Relaxed surfaces of Hf3Nb2Ga3 (P63/mcm)

Miller indices refer to the conventional cell with roughly a = 7.9 Å, c = 5.4 Å. A slab's termination, or an adsorbate's site, needn't be the most stable one. Unless it was free, the lattice is the bulk crystal's, which may come from another functional.

A (10-10) slab (12 Ga, 12 Hf and 8 Nb atoms), relaxed in RPBE:
32
Lattice="5.4968 0 0 0 7.9948 0 0 0 27.4222" pbc="T T F"
Ga 1.374 2.373 7.42
Ga 4.123 5.622 7.42
Nb 0 0 8.018
Nb 2.748 0 8.018
Hf 4.123 2.988 8.528
Hf 1.374 5.007 8.528
Hf 1.374 2.035 10.218
Hf 4.123 5.96 10.218
Ga 4.123 0.835 10.28
Ga 1.374 7.16 10.28
Hf 4.123 3.013 11.979
Hf 1.374 4.982 11.979
Nb 0 0 12.583
Nb 2.748 0 12.583
Ga 1.374 2.405 12.982
Ga 4.123 5.59 12.982
Ga 4.123 1.592 14.441
Ga 1.374 6.403 14.441
Nb 0 3.997 14.839
Nb 2.748 3.997 14.839
Hf 1.374 0.985 15.443
Hf 4.123 7.01 15.443
Ga 1.374 3.163 17.142
Ga 4.123 4.832 17.142
Hf 4.123 1.962 17.204
Hf 1.374 6.032 17.204
Hf 1.374 1.009 18.894
Hf 4.123 6.986 18.894
Nb 0 3.997 19.404
Nb 2.748 3.997 19.404
Ga 4.123 1.624 20.002
Ga 1.374 6.37 20.002

A (10-10) slab with N added as an adsorbate (24 Ga, 24 Hf, 1 N and 16 Nb atoms), relaxed in RPBE with the first 32 atoms held:
65
Lattice="5.4968 7.9948 0 -5.4968 7.9948 0 0 0 27.4222" pbc="T T F"
Ga 1.374 2.373 6.17
Ga -1.374 5.622 6.17
Ga 1.374 10.368 6.17
Ga -1.374 13.617 6.17
Nb 0 0 6.768
Nb -2.748 7.995 6.768
Nb 0 7.995 6.768
Nb 2.748 7.995 6.768
Hf -1.374 2.988 7.278
Hf 1.374 5.007 7.278
Hf -1.374 10.983 7.278
Hf 1.374 13.001 7.278
Hf 1.374 2.035 8.968
Hf -1.374 5.96 8.968
Ga -4.123 7.16 9.03
Ga 1.374 7.16 9.03
Ga -1.374 8.83 9.03
Ga 4.123 8.83 9.03
Hf 1.374 10.03 8.968
Hf -1.374 13.955 8.968
Hf -1.374 3.013 10.729
Hf 1.374 4.982 10.729
Hf -1.374 11.008 10.729
Hf 1.374 12.977 10.729
Nb 0 0 11.333
Nb -2.748 7.995 11.333
Nb 0 7.995 11.333
Nb 2.748 7.995 11.333
Ga 1.374 2.405 11.732
Ga -1.374 5.59 11.732
Ga 1.374 10.4 11.732
Ga -1.374 13.584 11.732
Ga -4.123 6.408 13.186
Ga 1.374 6.4 13.186
Ga -1.379 9.586 13.195
Ga 4.127 9.586 13.195
Nb -2.748 4 13.58
Nb -0.002 3.999 13.592
Nb -2.746 11.993 13.592
Nb -0.001 11.995 13.58
Hf -1.373 7.008 14.202
Hf 4.121 7.008 14.202
Hf -4.123 8.975 14.227
Hf 1.374 8.979 14.183
Ga 1.374 3.183 15.9
Ga -1.401 4.822 15.897
Hf 1.374 6.022 15.948
Hf -4.123 6.059 15.94
Ga 1.374 11.172 15.864
Ga -1.347 12.817 15.897
Hf -1.383 9.951 15.965
Hf 4.132 9.951 15.965
Hf -1.357 6.992 17.635
Hf 4.106 6.992 17.635
Hf 1.374 8.97 17.559
Hf -4.123 9.117 17.826
Nb -0.037 4.003 18.22
Nb -2.711 11.997 18.22
Nb 0.057 12.015 18.162
Nb 2.691 12.015 18.162
Ga 1.374 6.36 18.714
Ga -1.15 9.608 18.742
Ga 3.898 9.608 18.742
Ga -4.123 6.386 18.75
N 1.374 2.762 19.004

A (10-10) slab with N added as an adsorbate (24 Ga, 24 Hf, 1 N and 16 Nb atoms), relaxed in RPBE with the first 32 atoms held:
65
Lattice="5.4968 7.9948 0 -5.4968 7.9948 0 0 0 27.4222" pbc="T T F"
Ga 1.374 2.373 6.17
Ga -1.374 5.622 6.17
Ga 1.374 10.368 6.17
Ga -1.374 13.617 6.17
Nb 0 0 6.768
Nb -2.748 7.995 6.768
Nb 0 7.995 6.768
Nb 2.748 7.995 6.768
Hf -1.374 2.988 7.278
Hf 1.374 5.007 7.278
Hf -1.374 10.983 7.278
Hf 1.374 13.001 7.278
Hf 1.374 2.035 8.968
Hf -1.374 5.96 8.968
Ga -4.123 7.16 9.03
Ga 1.374 7.16 9.03
Ga -1.374 8.83 9.03
Ga 4.123 8.83 9.03
Hf 1.374 10.03 8.968
Hf -1.374 13.955 8.968
Hf -1.374 3.013 10.729
Hf 1.374 4.982 10.729
Hf -1.374 11.008 10.729
Hf 1.374 12.977 10.729
Nb 0 0 11.333
Nb -2.748 7.995 11.333
Nb 0 7.995 11.333
Nb 2.748 7.995 11.333
Ga 1.374 2.405 11.732
Ga -1.374 5.59 11.732
Ga 1.374 10.4 11.732
Ga -1.374 13.584 11.732
Ga -4.127 6.404 13.187
Ga 1.375 6.402 13.186
Ga -1.375 9.587 13.186
Ga 4.126 9.585 13.187
Nb -2.748 3.997 13.581
Nb 0 3.996 13.599
Nb 2.749 3.997 13.586
Nb -0.001 11.993 13.598
Hf -1.376 7.011 14.195
Hf 4.121 7.022 14.205
Hf -4.121 8.968 14.205
Hf 1.375 8.979 14.194
Ga 1.399 3.159 15.888
Ga -1.404 4.834 15.884
Hf -4.126 6.024 15.936
Hf 1.343 6.027 15.942
Hf -1.344 9.963 15.941
Hf 4.126 9.967 15.936
Ga 1.403 11.157 15.883
Ga -1.398 12.831 15.888
Hf -1.401 6.999 17.621
Hf 1.402 8.987 17.616
Hf -4.087 9.041 17.749
Hf 4.087 6.946 17.751
Nb -0.002 4.003 18.12
Nb 0.001 11.986 18.12
Nb -2.748 11.99 18.169
Nb 2.748 11.989 18.167
Ga 1.3 6.36 18.741
Ga -1.299 9.628 18.74
N -0.001 0.002 18.784
Ga -4.086 6.315 18.846
Ga 4.087 9.672 18.846

A (0001) slab (12 Ga, 12 Hf and 8 Nb atoms), relaxed in RPBE:
32
Lattice="7.9948 0 0 -3.9974 6.9237 0 0 0 25.9935" pbc="T T F"
Nb 3.997 2.308 7.726
Ga 1.547 2.756 8.767
Ga -2.384 4.206 8.767
Ga 0.837 6.885 8.767
Hf 1.989 0.022 9.059
Hf 6.981 1.712 9.059
Hf 3.022 5.19 9.059
Nb 0 4.616 10.102
Nb 3.997 2.308 10.237
Hf 6.013 0.004 11.62
Hf 0.995 1.714 11.62
Hf 4.985 5.205 11.62
Ga -1.577 2.762 11.652
Ga 2.394 4.177 11.652
Ga -0.817 6.908 11.652
Nb 3.997 2.308 13.004
Nb 0 4.616 12.99
Ga 4.814 0.015 14.341
Ga 1.604 2.747 14.341
Ga 5.574 4.162 14.341
Hf -0.987 1.719 14.374
Hf 3.003 5.209 14.374
Hf -2.015 6.919 14.374
Nb 0 4.616 15.756
Nb 3.997 2.308 15.891
Hf 0.975 1.734 16.935
Hf -2.983 5.212 16.935
Hf 2.008 6.901 16.935
Ga 3.16 0.038 17.227
Ga 6.381 2.718 17.227
Ga 2.451 4.168 17.227
Nb 0 4.616 18.268

A (0001) slab with N added as an adsorbate (12 Ga, 12 Hf, 1 N and 8 Nb atoms), relaxed in RPBE with the first 17 atoms held:
33
Lattice="7.9948 0 0 -3.9974 6.9237 0 0 0 25.9935" pbc="T T F"
Nb 3.997 2.308 6.476
Ga 1.547 2.756 7.517
Ga -2.384 4.206 7.517
Ga 0.837 6.885 7.517
Hf 1.989 0.022 7.809
Hf 6.981 1.712 7.809
Hf 3.022 5.19 7.809
Nb 0 4.616 8.852
Nb 3.997 2.308 8.987
Hf 6.013 0.004 10.37
Hf 0.995 1.714 10.37
Ga -1.577 2.762 10.402
Ga 2.394 4.177 10.402
Hf 4.985 5.205 10.37
Ga -0.817 6.908 10.402
Nb 0 4.616 11.74
Nb 3.997 2.308 11.754
Ga 4.823 0.023 13.126
Hf -0.985 1.718 13.084
Ga 1.606 2.736 13.127
Ga 5.564 4.166 13.127
Hf 3.003 5.212 13.084
Hf -2.017 6.919 13.084
Nb 0.001 4.616 14.448
Nb 4 2.308 14.625
Hf 0.88 1.642 15.768
Hf -3.015 5.344 15.768
Hf 2.138 6.865 15.768
Ga 3.281 0.035 15.857
Ga 6.327 2.826 15.859
Ga 2.389 4.067 15.857
N 0.001 0.003 16.628
Nb 0.004 4.619 16.967

A (11-22) slab with N added as an adsorbate (24 Ga, 24 Hf, 1 N and 16 Nb atoms), relaxed in RPBE with the first 32 atoms held:
65
Lattice="9.7022 0 0 0 13.8475 0 0 0 23.1266" pbc="T T F"
Ga 6.58 0 6.248
Hf 1.743 1.759 6.651
Ga 5.999 4.138 6.686
Ga 5.999 9.709 6.686
Hf 1.743 12.088 6.651
Nb 7.982 2.267 6.949
Nb 7.982 11.58 6.949
Ga 0.394 4.16 6.988
Nb 3.19 4.476 6.975
Nb 3.19 9.371 6.975
Ga 0.394 9.687 6.988
Hf 0.606 6.924 7.132
Hf 5.633 6.924 7.192
Ga 9.476 0 7.498
Hf 4.737 1.72 7.555
Hf 4.737 12.128 7.555
Ga 3.129 6.924 8.361
Hf 7.977 5.227 8.577
Hf 7.977 8.621 8.577
Hf 7.036 0 9.094
Nb 9.536 2.318 9.116
Ga 2.653 2.761 9.088
Ga 2.653 11.086 9.088
Nb 9.536 11.529 9.116
Hf 2.312 0 9.226
Nb 4.687 4.68 9.163
Nb 4.687 9.168 9.163
Ga 6.759 2.778 9.418
Ga 6.759 11.07 9.418
Hf 1.356 5.225 9.69
Hf 1.356 8.622 9.69
Ga 6.237 6.924 9.981
Ga 9.511 0 10.662
Hf 4.693 1.699 10.942
Hf 4.693 12.148 10.942
Ga 8.996 4.15 11.208
Ga 8.996 9.697 11.208
Hf 3.733 6.924 11.321
Hf 8.736 6.924 11.43
Nb 1.358 2.236 11.465
Nb 6.212 4.619 11.514
Nb 6.212 9.228 11.514
Nb 1.358 11.612 11.465
Ga 3.394 4.155 11.555
Ga 3.394 9.692 11.554
Hf 7.777 1.718 12.066
Hf 7.776 12.13 12.065
Ga 2.908 0 12.253
Hf 1.314 5.307 13.058
Hf 1.314 8.541 13.057
Ga 6.394 6.924 13.198
Hf 0.406 0 13.467
Hf 5.42 0 13.504
Ga 5.612 2.778 13.638
N 2.845 6.925 13.604
Ga 5.613 11.071 13.638
Nb 2.868 2.421 13.651
Nb 7.774 4.527 13.688
Nb 7.773 9.32 13.689
Nb 2.868 11.424 13.651
Ga 0.143 2.792 13.973
Hf 4.277 5.285 13.963
Hf 4.277 8.564 13.962
Ga 0.142 11.056 13.971
Ga 8.965 6.924 14.286

A (11-22) slab with N added as an adsorbate (24 Ga, 24 Hf, 1 N and 16 Nb atoms), relaxed in RPBE with the first 32 atoms held:
65
Lattice="9.7022 0 0 0 13.8475 0 0 0 23.1266" pbc="T T F"
Ga 6.58 0 6.248
Hf 1.743 1.759 6.651
Ga 5.999 4.138 6.686
Ga 5.999 9.709 6.686
Hf 1.743 12.088 6.651
Nb 7.982 2.267 6.949
Nb 7.982 11.58 6.949
Ga 0.394 4.16 6.988
Nb 3.19 4.476 6.975
Nb 3.19 9.371 6.975
Ga 0.394 9.687 6.988
Hf 0.606 6.924 7.132
Hf 5.633 6.924 7.192
Ga 9.476 0 7.498
Hf 4.737 1.72 7.555
Hf 4.737 12.128 7.555
Ga 3.129 6.924 8.361
Hf 7.977 5.227 8.577
Hf 7.977 8.621 8.577
Hf 7.036 0 9.094
Nb 9.536 2.318 9.116
Ga 2.653 2.761 9.088
Ga 2.653 11.086 9.088
Nb 9.536 11.529 9.116
Hf 2.312 0 9.226
Nb 4.687 4.68 9.163
Nb 4.687 9.168 9.163
Ga 6.759 2.778 9.418
Ga 6.759 11.07 9.418
Hf 1.356 5.225 9.69
Hf 1.356 8.622 9.69
Ga 6.237 6.924 9.981
Ga 9.553 0 10.624
Hf 4.676 1.678 10.951
Hf 4.676 12.169 10.951
Ga 9.014 4.172 11.208
Ga 9.014 9.675 11.208
Hf 3.738 6.924 11.383
Nb 1.358 2.22 11.488
Ga 3.4 4.159 11.534
Nb 6.215 4.615 11.493
Hf 8.723 6.924 11.511
Nb 6.215 9.232 11.493
Ga 3.4 9.689 11.534
Nb 1.358 11.627 11.488
Hf 7.79 1.766 12.048
Hf 7.79 12.082 12.048
Ga 2.908 0 12.426
Hf 1.336 5.241 13.047
Hf 1.336 8.607 13.047
Ga 6.283 6.924 13.102
N 7.787 0 13.313
Hf 0.202 0 13.545
Hf 5.678 0 13.517
Ga 5.621 2.793 13.616
Ga 5.621 11.055 13.616
Nb 2.854 2.505 13.674
Nb 7.745 4.653 13.669
Nb 7.745 9.194 13.669
Nb 2.854 11.343 13.674
Ga 0.097 2.857 13.959
Hf 4.302 5.196 13.986
Hf 4.302 8.652 13.986
Ga 0.097 10.99 13.959
Ga 9.18 6.924 14.35

A (11-22) slab (24 Ga, 24 Hf and 16 Nb atoms), relaxed in RPBE with the first 32 atoms held:
64
Lattice="9.7022 0 0 0 13.8475 0 0 0 23.1266" pbc="T T F"
Ga 6.58 0 6.248
Hf 1.743 1.759 6.651
Ga 5.999 4.138 6.686
Ga 5.999 9.709 6.686
Hf 1.743 12.088 6.651
Nb 7.982 2.267 6.949
Nb 7.982 11.58 6.949
Ga 0.394 4.16 6.988
Nb 3.19 4.476 6.975
Nb 3.19 9.371 6.975
Ga 0.394 9.687 6.988
Hf 0.606 6.924 7.132
Hf 5.633 6.924 7.192
Ga 9.476 0 7.498
Hf 4.737 1.72 7.555
Hf 4.737 12.128 7.555
Ga 3.129 6.924 8.361
Hf 7.977 5.227 8.577
Hf 7.977 8.621 8.577
Hf 7.036 0 9.094
Nb 9.536 2.318 9.116
Ga 2.653 2.761 9.088
Ga 2.653 11.086 9.088
Nb 9.536 11.529 9.116
Hf 2.312 0 9.226
Nb 4.687 4.68 9.163
Nb 4.687 9.168 9.163
Ga 6.759 2.778 9.418
Ga 6.759 11.07 9.418
Hf 1.356 5.225 9.69
Hf 1.356 8.622 9.69
Ga 6.237 6.924 9.981
Ga 9.516 0 10.646
Hf 4.692 1.697 10.938
Hf 4.692 12.15 10.939
Ga 8.991 4.146 11.207
Ga 8.991 9.701 11.208
Hf 3.737 6.924 11.408
Nb 1.36 2.246 11.461
Ga 3.397 4.162 11.541
Nb 6.215 4.603 11.511
Hf 8.709 6.924 11.534
Nb 6.215 9.244 11.511
Ga 3.396 9.685 11.54
Nb 1.36 11.602 11.461
Hf 7.773 12.15 12.05
Hf 7.773 1.698 12.051
Ga 2.915 0 12.263
Hf 1.311 5.202 13.074
Ga 6.268 6.924 13.136
Hf 1.31 8.646 13.073
Hf 0.413 0 13.439
Hf 5.438 0 13.494
Ga 5.654 2.763 13.64
Ga 5.654 11.085 13.64
Nb 2.858 2.447 13.654
Nb 7.769 4.658 13.673
Nb 7.769 9.189 13.673
Nb 2.858 11.398 13.654
Ga 0.053 2.783 13.942
Ga 0.052 11.065 13.941
Hf 4.303 5.163 13.983
Hf 4.303 8.686 13.982
Ga 9.172 6.924 14.381
